Relaxed structures: P63/mmc Ru2B3(10-12) on R-3m Bi(01-12)

3 cells of Ru2B3(10-12) on 6 of Bi(01-12), with [1-210] along [2-1-10]; the film is strained by +4.8% and +3.7% in the plane and −2.9% along its normal. The learned potential PET-MAD placed the film on the substrate, for up to three pairs of terminations. DFT then relaxed up to 6 Å on each side of the interface, with the rest of the substrate held and the rest of the film rigid, and the same atoms of each slab alone.

The strained slab of P63/mmc Ru2B3(10-12) alone (90 B and 60 Ru atoms), relaxed in r2SCAN+rVV10:
150
Lattice="9.0474 0 0 0 14.3748 0 0 0 24" pbc="T T F"
B 0.778 0.656 6.649
Ru 5.302 13.232 6.7
Ru 2.189 13.326 6.714
Ru 8.414 13.326 6.713
B 0.777 4.863 7.131
B 3.793 4.876 7.129
B 6.809 4.876 7.129
B 2.38 1.055 7.223
B 8.222 1.055 7.223
Ru 2.279 6.331 7.338
Ru 5.301 6.343 7.328
Ru 8.323 6.331 7.338
B 2.305 11.254 7.401
B 5.301 11.337 7.412
B 8.297 11.254 7.401
B 0.778 12.073 7.534
B 3.762 12.199 7.601
B 6.841 12.199 7.601
B 5.301 4.238 7.748
Ru 0.777 2.596 7.776
Ru 3.727 2.664 7.782
Ru 6.875 2.664 7.782
B 2.286 4.277 7.863
B 8.316 4.277 7.863
B 2.283 8.399 8.195
B 5.301 8.38 8.2
B 8.319 8.399 8.195
Ru 3.81 10.119 8.447
Ru 6.793 10.119 8.447
Ru 0.778 10.105 8.466
Ru 3.825 14.228 8.737
Ru 6.779 14.228 8.737
Ru 0.778 14.253 8.836
B 5.301 1.619 8.924
B 2.321 1.604 9.031
B 8.281 1.604 9.031
B 2.283 5.737 9.274
B 5.301 5.724 9.255
B 8.319 5.737 9.274
Ru 0.777 7.446 9.512
Ru 3.793 7.448 9.511
Ru 6.809 7.448 9.511
B 3.803 12.148 9.512
B 6.801 12.148 9.512
B 0.778 12.158 9.527
Ru 5.301 3.648 10.021
Ru 2.283 3.651 10.032
Ru 8.318 3.651 10.032
B 2.304 13.223 9.99
B 5.302 13.211 9.989
B 8.3 13.223 9.99
B 0.777 5.325 10.263
B 3.798 5.321 10.253
B 6.803 5.321 10.253
B 3.796 9.45 10.511
B 6.807 9.45 10.511
B 0.778 9.457 10.518
Ru 2.291 11.141 10.762
Ru 5.302 11.141 10.767
Ru 8.313 11.141 10.762
Ru 2.298 0.879 11.016
Ru 5.302 0.877 10.991
Ru 8.305 0.879 11.016
B 0.777 2.609 11.242
B 3.809 2.592 11.234
B 6.793 2.592 11.234
B 0.778 6.719 11.531
B 3.794 6.714 11.529
B 6.81 6.714 11.529
Ru 2.285 8.403 11.759
Ru 5.301 8.403 11.759
Ru 8.317 8.403 11.759
B 2.287 13.168 11.799
B 5.303 13.168 11.799
B 8.318 13.168 11.799
B 0.779 14.221 12.241
B 3.795 14.221 12.241
B 6.811 14.221 12.241
Ru 0.775 4.614 12.288
Ru 3.791 4.614 12.288
Ru 6.807 4.614 12.288
B 2.287 6.297 12.527
B 5.303 6.297 12.527
B 8.318 6.297 12.527
B 2.287 10.414 12.788
B 5.303 10.414 12.788
B 8.319 10.414 12.788
Ru 0.778 12.141 13.022
Ru 3.794 12.141 13.022
Ru 6.81 12.141 13.022
Ru 0.777 1.873 13.264
Ru 3.793 1.873 13.264
Ru 6.809 1.873 13.264
B 2.285 3.567 13.567
B 5.301 3.567 13.567
B 8.316 3.567 13.567
B 2.288 7.707 13.795
B 5.304 7.707 13.795
B 8.319 7.707 13.795
Ru 0.779 9.383 14.013
Ru 3.795 9.383 14.013
Ru 6.81 9.383 14.013
B 0.778 14.164 14.052
B 3.794 14.164 14.052
B 6.809 14.164 14.052
B 2.285 0.849 14.502
B 5.301 0.849 14.502
B 8.317 0.849 14.502
Ru 2.284 5.58 14.56
Ru 5.3 5.58 14.56
Ru 8.315 5.58 14.56
B 0.778 7.322 14.783
B 3.794 7.322 14.783
B 6.81 7.322 14.783
B 0.78 11.388 15.035
B 3.796 11.388 15.035
B 6.811 11.388 15.035
Ru 2.285 13.126 15.224
Ru 5.301 13.126 15.224
Ru 8.317 13.126 15.224
Ru 2.285 2.857 15.6
Ru 5.301 2.857 15.6
Ru 8.316 2.857 15.6
B 0.779 4.586 15.866
B 3.795 4.586 15.866
B 6.81 4.586 15.866
B 0.78 8.855 16.298
B 3.796 8.855 16.298
B 6.812 8.855 16.298
Ru 2.287 10.452 16.307
Ru 5.303 10.452 16.307
Ru 8.319 10.452 16.307
B 2.283 0.771 16.4
B 5.299 0.771 16.4
B 8.315 0.771 16.4
B 0.776 1.641 16.624
B 3.792 1.641 16.624
B 6.808 1.641 16.624
Ru 0.779 6.719 16.694
Ru 3.795 6.719 16.694
Ru 6.81 6.719 16.694
B 2.288 8.177 16.89
B 5.304 8.177 16.89
B 8.32 8.177 16.89
B 2.268 12.341 17.249
B 5.284 12.341 17.249
B 8.299 12.341 17.249
Ru 0.777 13.979 17.362
Ru 3.793 13.979 17.362
Ru 6.809 13.979 17.362
